Relaxed structures from a DFT study of these cases:
- tetrakis(dimethylamido)hafnium adsorbed on a full inhibitor layer of acetylacetone (enol) (bound by Hacac + OH* → C5H7O2* + H2O; 2.0 per nm²) on amorphous TiO2 with 4.1 OH per nm²
- the reaction O-H* + Hf(NMe2)4 → O-Hf(NMe2)3* + HNMe2 (Hf(NMe2)4 = tetrakis(dimethylamido)hafnium) at a full inhibitor layer of acetylacetone (enol) (bound by Hacac + OH* → C5H7O2* + H2O; 2.0 per nm²) on amorphous TiO2 with 4.1 OH per nm²
- tetrakis(dimethylamido)hafnium adsorbed on a full inhibitor layer of acetylacetone (enol) (bound by Hacac + OH* → C5H7O2* + H2O; 2.0 per nm²), less one molecule per cell, on amorphous TiO2 with 4.1 OH per nm²
- the reaction O-H* + Hf(NMe2)4 → O-Hf(NMe2)3* + HNMe2 (Hf(NMe2)4 = tetrakis(dimethylamido)hafnium) at a full inhibitor layer of acetylacetone (enol) (bound by Hacac + OH* → C5H7O2* + H2O; 2.0 per nm²), less one molecule per cell, on amorphous TiO2 with 4.1 OH per nm²
- the reaction [C5H7O2]* + Hf(NMe2)4 → NMe2* + [C5H7O2]Hf(NMe2)3* (Hf(NMe2)4 = tetrakis(dimethylamido)hafnium) at a full inhibitor layer of acetylacetone (enol) (bound by Hacac + OH* → C5H7O2* + H2O; 2.0 per nm²), less one molecule per cell, on amorphous TiO2 with 4.1 OH per nm²

They can include metastable forms and reference structures, such as a clean host or a free molecule. Learned potentials proposed many of the starting structures, and made any amorphous part.

A slab (C23H48HfN4O78Ti36), relaxed in r2SCAN+rVV10 with the first 47 atoms held:
190
Lattice="13 0 0 -6.5 11.2583 0 0 0 30" pbc="T T F"
O 7.145 3.862 6
O -3.152 5.491 6.403
O 4.19 3.112 6.476
O 3.922 0.177 6.751
Ti 8.773 4.061 6.781
O -2.293 8.465 6.923
O 9.6 2.466 7.042
Ti 5.65 3.967 7.07
Ti -2.344 6.75 7.475
Ti 3.905 1.723 7.724
O 5.365 5.664 7.66
Ti -2.189 10.043 7.885
O -0.652 6.258 7.987
Ti 9.406 1.253 8.396
O 8.118 4.448 8.43
O 4.618 8.38 8.356
O 4.009 11.092 8.418
O 5.609 2.754 8.466
O 7.615 0.843 8.588
O 2.293 1.978 8.579
O -0.467 9.516 8.633
O -3.709 9.711 8.83
Ti 5.281 6.845 9.042
O 4.681 0.531 9.054
O -3.212 6.684 9.059
O 7.301 7.459 9.077
O 1.489 4.777 9.332
O 6.505 10.214 9.357
Ti 4.756 9.804 9.48
Ti 6.247 1.338 9.596
Ti 8.244 5.801 9.605
Ti 0.101 5.889 9.558
Ti -5.105 9.102 9.731
O 9.809 2.031 9.945
O 3.756 6.204 9.909
Ti 1.299 1.832 10.098
Ti 0.307 9.35 10.187
O 2.165 9.78 10.227
O -0.526 1.768 10.281
O 6.402 5.481 10.282
O 0.693 7.411 10.531
Ti 2.87 4.807 10.566
O -1.097 5.112 10.661
O 4.293 3.589 10.766
O 5.373 8.192 10.752
O -0.17 11.157 10.923
O 1.778 0.325 10.963
Ti 10.982 1.432 11.2
O 6.786 2.551 11.167
O 8.905 5.045 11.159
O -1.396 8.984 11.192
O 4.406 10.738 11.268
O 1.793 3.078 11.353
Ti 5.802 4.24 11.439
O -4.366 8.804 11.437
Ti -2.451 4.945 11.838
Ti 2.682 10.116 11.948
O 1.898 5.528 12.084
O 8.827 0.747 12.22
O 10.632 3.058 12.173
O 4.603 5.556 12.271
Ti 1.504 7.302 12.31
O 3.108 8.132 12.274
Ti -2.77 8.597 12.302
Ti 5.073 7.468 12.353
O 0.945 9.369 12.409
O -2.429 6.762 12.513
Ti -0.7 10.444 12.632
Ti 2.182 0.056 12.721
O -2.637 10.641 12.738
Ti 7.546 1.867 12.788
O 6.808 6.914 12.937
O 11.88 1.21 13.069
Ti 1.776 3.342 13.229
O 5.554 8.974 13.348
O 6.169 3.947 13.391
O 6.397 0.672 13.566
O 2.151 1.611 13.597
O -5.541 10.329 13.637
O -2.224 4.759 13.819
O -1.147 8.977 13.756
Ti 5.482 10.797 13.797
Ti -1.59 2.984 13.937
O 3.544 10.36 13.916
O 0.166 3.558 14.021
O 0.606 6.954 13.991
Ti 7.306 8.29 13.972
Ti 4.614 5.051 14.107
H 0.33 6.032 14.113
O -3.78 8.183 14.052
O 3.117 4.05 14.213
O 8.269 2.734 14.27
O 4.337 6.856 14.325
Ti -2.918 6.485 14.391
H 7.449 0.419 14.932
O 8.525 5.653 14.92
Ti 7.332 4.346 14.979
Ti -0.428 8.34 15.312
O 1.306 9.113 15.31
O 8.233 0.416 15.525
O 10.65 2.342 15.45
O -1.628 6.905 15.546
Ti 2.827 9.982 15.542
O 5.737 11.234 15.52
O 5.775 5.175 15.606
O 6.648 7.943 15.621
H 11.845 0.849 15.722
O -1.69 9.737 16.038
Ti 4.977 7.261 16.067
Ti 8.924 2.023 16.259
O 3.962 8.753 16.258
O 3.32 6.024 16.439
H 1.452 4.415 16.534
H -4.345 10.171 16.537
H 3.171 0.343 16.557
O 7.728 3.461 16.586
H 5.99 1.555 16.699
O 10.077 0.247 17.055
C -2.348 9.8 17.129
C -3.555 10.682 17.1
H -0.022 11.155 17.056
H 4.977 3.452 17.221
H 9.74 5.291 17.211
H 0.525 5.786 17.167
O -0.079 8.102 17.322
C 1.365 5.113 17.367
H 8.911 6.852 17.37
C 6.373 0.898 17.482
C 2.617 5.925 17.477
H 5.744 9.811 17.6
C 11.027 0.257 17.921
O 9.79 2.893 17.92
C 9.356 6.013 17.93
N 7.653 1.364 18.013
O 5.183 7.05 18.024
H -3.929 10.91 18.097
C 4.565 3.365 18.227
H 5.619 0.843 18.278
H 4.083 2.378 18.323
H 3.772 4.112 18.315
H 1.163 4.577 18.294
C -0.816 8.337 18.333
C -1.976 9.113 18.284
H -1.127 4.533 18.389
C 5.11 10.229 18.384
H 1.803 10.629 18.385
C 11.541 1.432 18.489
C 10.924 2.671 18.481
H -2.785 6.432 18.48
H 4.313 9.51 18.558
C 2.993 6.501 18.708
Hf 7.593 3.501 18.835
N 8.403 5.403 18.819
C 8.108 0.314 18.917
C 4.28 6.961 18.936
H -0.57 1.327 19.094
N 5.576 3.582 19.244
C -1.461 3.84 19.166
H -2.565 9.232 19.181
H 7.416 7.214 19.281
H 5.695 10.378 19.289
H 9.007 0.61 19.459
H -0.201 6.684 19.528
H 2.324 6.407 19.552
C -0.353 7.76 19.637
H 7.329 0.089 19.656
H -2.221 4.367 19.741
H -0.617 3.56 19.793
C 7.933 6.38 19.776
H 0.615 8.198 19.891
C 4.69 7.329 20.332
H 5.448 8.109 20.317
H 8.77 6.808 20.357
H -1.061 7.948 20.443
C 4.94 3.669 20.541
H 4.132 4.416 20.538
H 7.24 5.925 20.489
H 4.474 2.712 20.836
N 8.127 3.116 20.8
H 5.125 6.455 20.82
H 3.829 7.649 20.919
H 6.707 1.57 20.978
H 9.437 4.709 21.175
H 5.661 3.941 21.313
C 7.521 2.027 21.542
C 9.069 3.803 21.654
H 8.244 1.236 21.797
H 9.936 3.173 21.917
H 7.096 2.388 22.492
H 8.597 4.098 22.605

A slab (C23H48HfN4O78Ti36), relaxed in r2SCAN+rVV10 with the first 47 atoms held:
190
Lattice="13 0 0 -6.5 11.2583 0 0 0 30" pbc="T T F"
O 7.145 3.862 6
O -3.152 5.491 6.403
O 4.19 3.112 6.476
O 3.922 0.177 6.751
Ti 8.773 4.061 6.781
O -2.293 8.465 6.923
O 9.6 2.466 7.042
Ti 5.65 3.967 7.07
Ti -2.344 6.75 7.475
Ti 3.905 1.723 7.724
O 5.365 5.664 7.66
Ti -2.189 10.043 7.885
O -0.652 6.258 7.987
Ti 9.406 1.253 8.396
O 8.118 4.448 8.43
O 4.618 8.38 8.356
O 4.009 11.092 8.418
O 5.609 2.754 8.466
O 7.615 0.843 8.588
O 2.293 1.978 8.579
O -0.467 9.516 8.633
O -3.709 9.711 8.83
Ti 5.281 6.845 9.042
O 4.681 0.531 9.054
O -3.212 6.684 9.059
O 7.301 7.459 9.077
O 1.489 4.777 9.332
O 6.505 10.214 9.357
Ti 4.756 9.804 9.48
Ti 6.247 1.338 9.596
Ti 8.244 5.801 9.605
Ti 0.101 5.889 9.558
Ti -5.105 9.102 9.731
O 9.809 2.031 9.945
O 3.756 6.204 9.909
Ti 1.299 1.832 10.098
Ti 0.307 9.35 10.187
O 2.165 9.78 10.227
O -0.526 1.768 10.281
O 6.402 5.481 10.282
O 0.693 7.411 10.531
Ti 2.87 4.807 10.566
O -1.097 5.112 10.661
O 4.293 3.589 10.766
O 5.373 8.192 10.752
O -0.17 11.157 10.923
O 1.778 0.325 10.963
Ti 10.985 1.435 11.199
O 6.784 2.551 11.172
O 8.907 5.052 11.162
O -1.388 8.989 11.207
O 4.394 10.747 11.26
O 1.791 3.079 11.354
Ti 5.801 4.245 11.442
O -4.377 8.78 11.44
Ti -2.45 4.947 11.841
Ti 2.676 10.121 11.955
O 1.893 5.522 12.089
O 8.808 0.757 12.244
O 10.623 3.055 12.175
O 4.589 5.555 12.269
Ti 1.503 7.302 12.308
Ti 5.068 7.47 12.347
O 3.107 8.127 12.265
Ti -2.78 8.594 12.304
O 0.948 9.37 12.414
O -2.405 6.764 12.512
Ti -0.709 10.437 12.63
Ti 2.186 0.085 12.727
O -2.646 10.633 12.737
Ti 7.527 1.882 12.799
O 6.797 6.899 12.926
O 11.887 1.206 13.068
Ti 1.781 3.374 13.234
O 5.569 8.979 13.316
O 6.18 3.958 13.387
O 6.371 0.69 13.547
O 2.178 1.642 13.597
O -5.538 10.353 13.631
O -2.234 4.755 13.82
O -1.125 8.997 13.788
Ti 5.48 10.793 13.8
Ti -1.587 2.977 13.933
Ti 7.33 8.301 13.921
O 3.554 10.327 13.897
O 0.169 3.567 14.015
O 0.612 6.958 13.993
O -3.752 8.193 14.037
Ti 4.618 5.057 14.102
H 0.363 6.031 14.132
O 3.106 4.091 14.248
O 8.226 2.75 14.333
O 4.307 6.85 14.349
Ti -2.893 6.488 14.393
H 7.487 0.39 14.849
O 8.538 5.705 14.943
Ti 7.337 4.398 15
Ti -0.409 8.327 15.333
O 1.33 9.106 15.337
O 8.284 0.416 15.42
O 10.64 2.321 15.422
Ti 2.847 9.982 15.545
O 5.688 11.21 15.534
O 5.771 5.192 15.606
O -1.61 6.889 15.558
O 6.689 7.978 15.559
H 11.814 0.836 15.729
Ti 5.022 7.3 16.049
O -1.705 9.664 16.095
Ti 8.867 2.052 16.2
O 4.017 8.785 16.281
H 5.926 1.979 16.432
H 6.216 0.235 16.505
H 3.052 0.172 16.613
O 7.766 3.599 16.63
O 3.451 6.13 16.714
H -4.365 9.934 16.683
O 10.004 0.229 17.077
C 6.194 1.154 17.096
C -2.33 9.715 17.206
C -3.591 10.519 17.195
H 8.619 5.894 17.329
O -0.022 8.068 17.334
H 1.726 4.398 17.393
H 0.878 5.938 17.544
H 4.595 3.274 17.669
H 5.389 1.038 17.83
N 7.472 1.385 17.774
H -1.02 4.44 17.764
H 5.701 9.803 17.799
C 10.956 0.252 17.936
O 9.758 2.862 17.862
C 2.959 6.052 17.874
O 5.601 7.104 17.927
H 1.339 10.55 17.92
C 1.663 5.316 17.981
H -3.941 10.757 18.199
C 10.964 2.693 18.286
C 8.909 6.229 18.325
H -3.003 6.408 18.313
C 11.547 1.446 18.379
C -0.706 8.327 18.376
C -1.884 9.076 18.361
H 8.429 7.208 18.485
C 4.985 10.24 18.501
C 7.731 0.184 18.557
H 4.184 9.514 18.626
C -1.324 3.933 18.688
C 4.461 3.245 18.751
H -0.522 1.362 18.923
Hf 7.649 3.432 18.857
H 4.068 2.251 19.028
H 3.677 3.966 19
H 1.408 5.087 19.013
C 3.587 6.569 19.022
C 4.917 6.973 19.003
H 8.62 0.295 19.175
H -2.014 4.605 19.199
H 0.38 11.242 19.221
H -0.442 3.728 19.29
N 8.517 5.274 19.344
H -2.434 9.205 19.283
H 5.482 10.433 19.45
N 5.681 3.571 19.459
H -0.366 6.704 19.703
C -0.18 7.782 19.67
H 0.9 7.929 19.714
H 3.097 6.451 19.979
H 6.204 8.18 20.186
H 6.435 6.445 20.338
C 5.675 7.228 20.262
H -0.66 8.242 20.531
N 8.273 2.532 20.614
C 8.916 5.762 20.643
H 10.214 3.336 20.722
H -2.984 5.86 20.732
C 5.355 3.896 20.837
H 8.516 6.77 20.843
H 6.47 1.494 20.935
H 4.649 4.735 20.892
H 10.115 1.616 21.143
H 5.042 7.218 21.147
C 9.591 2.585 21.204
H 4.877 3.046 21.35
H 7.918 0.614 21.446
C 7.457 1.613 21.382
H 6.249 4.16 21.404
H 8.577 5.097 21.438
H 9.537 2.847 22.273
H 7.323 1.967 22.417

A slab (C23H48HfN4O78Ti36), relaxed in r2SCAN+rVV10 with the first 47 atoms held:
190
Lattice="13 0 0 -6.5 11.2583 0 0 0 30" pbc="T T F"
O 7.145 3.862 6
O -3.152 5.491 6.403
O 4.19 3.112 6.476
O 3.922 0.177 6.751
Ti 8.773 4.061 6.781
O -2.293 8.465 6.923
O 9.6 2.466 7.042
Ti 5.65 3.967 7.07
Ti -2.344 6.75 7.475
Ti 3.905 1.723 7.724
O 5.365 5.664 7.66
Ti -2.189 10.043 7.885
O -0.652 6.258 7.987
Ti 9.406 1.253 8.396
O 8.118 4.448 8.43
O 4.618 8.38 8.356
O 4.009 11.092 8.418
O 5.609 2.754 8.466
O 7.615 0.843 8.588
O 2.293 1.978 8.579
O -0.467 9.516 8.633
O -3.709 9.711 8.83
Ti 5.281 6.845 9.042
O 4.681 0.531 9.054
O -3.212 6.684 9.059
O 7.301 7.459 9.077
O 1.489 4.777 9.332
O 6.505 10.214 9.357
Ti 4.756 9.804 9.48
Ti 6.247 1.338 9.596
Ti 8.244 5.801 9.605
Ti 0.101 5.889 9.558
Ti -5.105 9.102 9.731
O 9.809 2.031 9.945
O 3.756 6.204 9.909
Ti 1.299 1.832 10.098
Ti 0.307 9.35 10.187
O 2.165 9.78 10.227
O -0.526 1.768 10.281
O 6.402 5.481 10.282
O 0.693 7.411 10.531
Ti 2.87 4.807 10.566
O -1.097 5.112 10.661
O 4.293 3.589 10.766
O 5.373 8.192 10.752
O -0.17 11.157 10.923
O 1.778 0.325 10.963
Ti 10.983 1.433 11.2
O 6.787 2.55 11.167
O 8.905 5.045 11.159
O -1.393 8.982 11.191
O 4.405 10.74 11.27
O 1.793 3.078 11.353
Ti 5.805 4.238 11.438
O -4.364 8.805 11.436
Ti -2.451 4.946 11.837
Ti 2.681 10.118 11.95
O 1.899 5.528 12.086
O 8.824 0.748 12.223
O 10.63 3.06 12.172
O 4.607 5.555 12.272
Ti 1.505 7.302 12.31
O 3.109 8.134 12.277
Ti -2.768 8.599 12.301
Ti 5.075 7.468 12.352
O 0.945 9.371 12.411
O -2.428 6.764 12.51
Ti -0.699 10.448 12.632
Ti 2.183 0.059 12.72
O -2.634 10.645 12.733
Ti 7.544 1.871 12.793
O 6.809 6.916 12.932
O 11.882 1.213 13.067
Ti 1.781 3.346 13.229
O 5.554 8.973 13.35
O 6.18 3.942 13.387
O 6.398 0.674 13.568
O 2.154 1.614 13.596
O -5.54 10.331 13.634
O -2.217 4.762 13.819
O -1.147 8.98 13.758
Ti 5.484 10.798 13.793
Ti -1.584 2.986 13.934
O 3.545 10.361 13.915
O 0.171 3.56 14.019
O 0.608 6.956 13.99
O -3.777 8.187 14.049
Ti 7.309 8.291 13.97
Ti 4.623 5.048 14.107
H 0.32 6.038 14.106
O 3.124 4.051 14.216
O 8.27 2.727 14.284
O 4.34 6.85 14.332
Ti -2.915 6.488 14.388
H 7.456 0.42 14.938
O 8.526 5.658 14.906
Ti 7.339 4.344 14.983
Ti -0.427 8.345 15.314
O 1.309 9.114 15.311
O 10.656 2.343 15.448
O 8.239 0.416 15.533
O -1.624 6.911 15.544
Ti 2.83 9.983 15.542
O 5.736 11.238 15.513
O 5.78 5.164 15.607
O 6.654 7.94 15.618
H 11.839 0.853 15.712
O -1.676 9.748 16.046
Ti 4.981 7.266 16.069
Ti 8.934 2.028 16.26
O 3.968 8.756 16.26
O 3.339 6.031 16.468
H -4.288 10.27 16.483
O 7.752 3.479 16.595
H 1.507 4.38 16.635
H 3.251 0.415 16.654
H 6 1.6 16.712
H -0.023 11.19 17.044
O 10.088 0.253 17.057
C -2.328 9.817 17.141
C -3.518 10.721 17.119
H 9.744 5.28 17.176
H 0.564 5.785 17.157
H 5.004 3.501 17.284
H 8.928 6.848 17.344
O -0.074 8.1 17.324
C 1.398 5.126 17.422
C 6.382 0.929 17.484
C 2.645 5.945 17.513
H 5.753 9.809 17.599
C 11.043 0.262 17.915
O 9.813 2.895 17.916
C 9.387 6.012 17.899
N 7.668 1.378 18.015
O 5.219 7.061 18.026
H -3.934 10.89 18.111
H 5.632 0.869 18.283
C 4.611 3.402 18.297
H -1.103 4.537 18.339
C -0.805 8.338 18.338
C -1.959 9.124 18.293
H 4.129 2.415 18.392
H 3.821 4.15 18.409
H 1.171 4.648 18.373
H -2.735 6.432 18.417
C 5.122 10.234 18.383
H 1.794 10.633 18.373
C 11.57 1.438 18.471
C 10.955 2.677 18.464
H 4.322 9.519 18.563
C 3.032 6.531 18.737
N 8.46 5.415 18.824
C 8.115 0.318 18.912
Hf 7.648 3.514 18.85
C 4.327 6.978 18.95
H -0.534 1.333 19.065
C -1.421 3.852 19.129
H -2.543 9.247 19.193
N 5.64 3.608 19.3
H 7.469 7.22 19.301
H 5.711 10.385 19.285
H 9.021 0.6 19.449
H -0.184 6.681 19.524
H 2.373 6.44 19.588
C -0.342 7.756 19.64
H 7.338 0.099 19.655
H -0.566 3.579 19.745
H -2.172 4.383 19.713
C 8.02 6.401 19.784
H 0.623 8.198 19.899
H 8.879 6.85 20.317
C 4.761 7.334 20.34
H 5.459 8.17 20.319
H -1.052 7.936 20.445
H 7.37 5.948 20.538
C 5.028 3.692 20.608
H 4.23 4.45 20.626
N 8.215 3.134 20.807
H 5.286 6.482 20.777
H 4.555 2.739 20.904
H 6.801 1.584 21.007
H 3.906 7.572 20.972
H 9.521 4.734 21.166
H 5.766 3.949 21.369
C 7.627 2.04 21.556
C 9.167 3.824 21.647
H 8.358 1.248 21.789
H 10.042 3.199 21.894
H 7.223 2.394 22.517
H 8.709 4.112 22.608

A slab (C15H24O78Ti36), relaxed in r2SCAN+rVV10 with the first 47 atoms held:
153
Lattice="13 0 0 -6.5 11.2583 0 0 0 27.5" pbc="T T F"
O 7.145 3.862 6
O -3.152 5.491 6.403
O 4.19 3.112 6.476
O 3.922 0.177 6.751
Ti 8.773 4.061 6.781
O -2.293 8.465 6.923
O 9.6 2.466 7.042
Ti 5.65 3.967 7.069
Ti -2.344 6.75 7.476
Ti 3.905 1.723 7.724
O 5.365 5.664 7.66
Ti -2.189 10.043 7.885
O -0.652 6.258 7.987
Ti 9.406 1.253 8.396
O 8.118 4.448 8.43
O 4.618 8.38 8.356
O 4.009 11.092 8.418
O 5.609 2.754 8.466
O 7.615 0.843 8.588
O 2.293 1.978 8.579
O -0.467 9.516 8.633
O -3.709 9.711 8.83
Ti 5.281 6.845 9.042
O 4.681 0.531 9.054
O -3.212 6.684 9.059
O 7.301 7.459 9.077
O 1.489 4.777 9.332
O 6.505 10.214 9.357
Ti 4.756 9.804 9.48
Ti 6.247 1.338 9.596
Ti 8.244 5.801 9.605
Ti 0.101 5.889 9.558
Ti -5.105 9.102 9.731
O 9.809 2.031 9.945
O 3.756 6.204 9.909
Ti 1.299 1.832 10.098
Ti 0.307 9.35 10.187
O 2.165 9.78 10.227
O -0.526 1.768 10.281
O 6.402 5.481 10.282
O 0.693 7.411 10.531
Ti 2.87 4.807 10.566
O -1.097 5.112 10.661
O 4.293 3.589 10.766
O 5.373 8.192 10.752
O -0.17 11.157 10.923
O 1.778 0.325 10.963
O 6.797 2.558 11.13
Ti 10.984 1.425 11.192
O 8.9 5.047 11.161
O 1.803 3.084 11.342
O -1.391 8.983 11.252
O 4.396 10.729 11.262
Ti 5.807 4.238 11.432
O -4.37 8.811 11.443
Ti -2.453 4.975 11.839
Ti 2.679 10.125 11.949
O 10.693 3.077 12.13
O 1.923 5.527 12.092
O 8.837 0.749 12.174
O 4.632 5.577 12.274
Ti 1.512 7.307 12.295
O 3.111 8.141 12.281
Ti -2.798 8.6 12.341
Ti 5.073 7.496 12.362
O 0.933 9.354 12.411
O -2.453 6.771 12.541
Ti 2.163 0.062 12.732
Ti 7.559 1.872 12.743
Ti -0.706 10.434 12.653
O -2.657 10.638 12.763
O 6.785 6.943 12.988
O 11.917 1.2 13.063
Ti 1.832 3.371 13.213
O 6.205 3.915 13.363
O 5.514 9.015 13.353
O 6.413 0.689 13.543
O 2.168 1.633 13.582
O -5.564 10.365 13.683
O -2.213 4.764 13.811
Ti -1.512 3.016 13.861
O 0.571 6.911 13.946
O -1.164 9.043 13.881
Ti 5.445 10.818 13.864
O 0.223 3.624 13.981
Ti 7.271 8.336 14.02
O 3.502 10.428 13.956
O 8.411 2.742 14.148
Ti 4.654 5.066 14.101
H 0.352 5.974 14.075
O -3.819 8.161 14.074
O 3.163 4.063 14.232
Ti -2.967 6.461 14.441
O 4.294 6.858 14.378
H 7.351 0.469 15.008
Ti 7.317 4.273 14.991
O 8.57 5.565 15.085
O 1.385 9.093 15.192
Ti -0.344 8.229 15.302
O 10.748 2.317 15.351
O 5.787 5.126 15.581
O -1.682 6.937 15.572
O 6.563 7.988 15.622
Ti 2.774 10.046 15.588
O 5.598 11.182 15.622
O 8.085 0.454 15.662
H 11.808 0.842 15.8
Ti 9.008 2.102 16.044
Ti 4.883 7.323 16.103
O 7.575 3.159 16.423
O 3.898 8.807 16.389
O -0.932 9.71 16.474
H 2.288 3.447 16.582
O 3.366 6.008 16.642
H 5.872 1.026 17.071
O 0.445 7.496 17.088
O 9.828 0.435 17.204
H 1.265 4.75 17.168
C 2.146 4.152 17.407
C 3.346 5.045 17.466
C -0.345 10.221 17.489
O 9.768 3.128 17.598
C 5.684 0.325 17.888
O 5.556 6.784 17.884
H 5.43 9.994 17.94
H 4.603 0.297 18.046
C 0.909 8.182 18.042
C 10.742 0.469 18.121
H -1.255 4.797 18.064
C 0.642 9.556 18.216
C 10.79 2.927 18.321
H 1.999 3.589 18.329
C 4.386 4.798 18.375
C 5.454 5.675 18.523
C 11.286 1.654 18.613
H 2.794 7.46 18.67
C 4.739 10.433 18.664
H 6.182 0.687 18.786
H 7.427 5.031 18.827
H 3.919 9.725 18.776
C -1.575 4.156 18.891
H 4.345 3.915 18.996
C 1.769 7.48 19.05
H 1.063 10.054 19.079
H 1.443 6.447 19.164
H -0.906 1.571 19.325
C 6.586 5.361 19.447
H -0.726 3.928 19.532
H -2.322 4.724 19.45
H 5.252 10.578 19.612
H 6.9 6.26 19.978
H 1.763 7.987 20.014
H 6.339 4.567 20.149

A slab (C15H24O78Ti36), relaxed in r2SCAN+rVV10 with the first 47 atoms held:
153
Lattice="13 0 0 -6.5 11.2583 0 0 0 27.5" pbc="T T F"
O 7.145 3.862 6
O -3.152 5.491 6.403
O 4.19 3.112 6.476
O 3.922 0.177 6.751
Ti 8.773 4.061 6.781
O -2.293 8.465 6.923
O 9.6 2.466 7.042
Ti 5.65 3.967 7.069
Ti -2.344 6.75 7.476
Ti 3.905 1.723 7.724
O 5.365 5.664 7.66
Ti -2.189 10.043 7.885
O -0.652 6.258 7.987
Ti 9.406 1.253 8.396
O 8.118 4.448 8.43
O 4.618 8.38 8.356
O 4.009 11.092 8.418
O 5.609 2.754 8.466
O 7.615 0.843 8.588
O 2.293 1.978 8.579
O -0.467 9.516 8.633
O -3.709 9.711 8.83
Ti 5.281 6.845 9.042
O 4.681 0.531 9.054
O -3.212 6.684 9.059
O 7.301 7.459 9.077
O 1.489 4.777 9.332
O 6.505 10.214 9.357
Ti 4.756 9.804 9.48
Ti 6.247 1.338 9.596
Ti 8.244 5.801 9.605
Ti 0.101 5.889 9.558
Ti -5.105 9.102 9.731
O 9.809 2.031 9.945
O 3.756 6.204 9.909
Ti 1.299 1.832 10.098
Ti 0.307 9.35 10.187
O 2.165 9.78 10.227
O -0.526 1.768 10.281
O 6.402 5.481 10.282
O 0.693 7.411 10.531
Ti 2.87 4.807 10.566
O -1.097 5.112 10.661
O 4.293 3.589 10.766
O 5.373 8.192 10.752
O -0.17 11.157 10.923
O 1.778 0.325 10.963
O 6.803 2.55 11.12
Ti 10.977 1.433 11.201
O 8.897 5.049 11.163
O 1.808 3.086 11.333
O -1.38 9.006 11.265
O 4.401 10.739 11.268
Ti 5.816 4.23 11.416
O -4.405 8.85 11.462
Ti -2.452 4.988 11.834
Ti 2.68 10.12 11.966
O 10.713 3.093 12.136
O 1.921 5.511 12.101
O 8.849 0.766 12.178
O 4.637 5.556 12.258
Ti 1.517 7.302 12.294
O 3.115 8.113 12.264
Ti -2.817 8.639 12.319
Ti 5.087 7.479 12.359
O 0.944 9.353 12.425
O -2.438 6.809 12.5
Ti 2.128 0.052 12.745
Ti 7.556 1.87 12.731
Ti -0.702 10.436 12.668
O -2.67 10.644 12.776
O 6.816 6.961 12.931
O 11.831 1.194 13.154
Ti 1.832 3.384 13.197
O 6.234 3.913 13.342
O 5.517 8.997 13.364
O 6.445 0.688 13.554
O 2.147 1.636 13.557
O -5.627 10.42 13.746
O -2.2 4.805 13.793
Ti -1.504 3.056 13.88
O -1.11 9.09 13.934
O 3.454 10.317 13.899
Ti 5.323 10.787 13.905
O 0.225 3.643 13.972
O 0.591 6.931 13.958
O -3.78 8.237 14.038
Ti 7.296 8.358 13.975
O 8.411 2.775 14.144
Ti 4.669 5.019 14.069
H 0.392 5.993 14.11
O 3.17 4.035 14.227
Ti -2.923 6.53 14.388
O 4.351 6.792 14.358
Ti 7.384 4.35 14.947
H 7.563 0.408 15.028
O 8.557 5.68 14.96
Ti -0.302 8.249 15.344
O 1.444 9.042 15.355
O 10.793 2.51 15.464
O 5.821 5.111 15.567
O -1.687 6.974 15.558
O 6.696 7.917 15.585
O 8.307 0.476 15.662
Ti 2.905 9.916 15.688
O 5.132 11.126 15.712
H 11.555 0.831 15.867
Ti 9.025 2.195 15.977
Ti 5.061 7.161 16.086
O 4.091 8.638 16.267
O 7.841 3.433 16.487
O -0.903 9.651 16.57
H 2.449 3.33 16.66
O 3.466 5.945 16.693
H 1.379 4.646 17.127
O 0.354 7.313 17.093
C 2.253 4.074 17.439
C 3.444 4.981 17.512
O 2.868 10.468 17.645
H 6.188 0.762 17.686
O 9.645 1.834 17.749
C -0.605 9.933 17.786
H 4.512 0.283 17.915
O 5.735 6.65 17.883
C 5.537 0.061 18.217
H -1.154 3.218 18.193
C 0.417 7.751 18.273
H 2.069 3.555 18.379
C 4.475 4.734 18.436
C 10.561 1.598 18.616
C 5.569 5.581 18.573
C 3.678 10.424 18.61
C 0.005 9.042 18.657
H 3.44 8.309 18.763
H 7.54 4.984 18.981
H 1.971 6.512 19.046
C 10.806 0.329 19.11
C 11.343 2.79 19.066
H 4.404 3.869 19.081
H 5.055 8.897 19.172
H 5.659 0.208 19.288
H 0.347 5.903 19.312
C 0.955 6.81 19.312
C 3.987 9.107 19.254
H 10.66 3.556 19.44
C 6.656 5.279 19.553
H 0.161 9.349 19.681
H -0.921 2.542 19.828
H 11.542 0.217 19.894
H 6.914 6.179 20.113
H 6.389 4.473 20.234
H 0.955 7.248 20.308
H 3.738 9.145 20.318
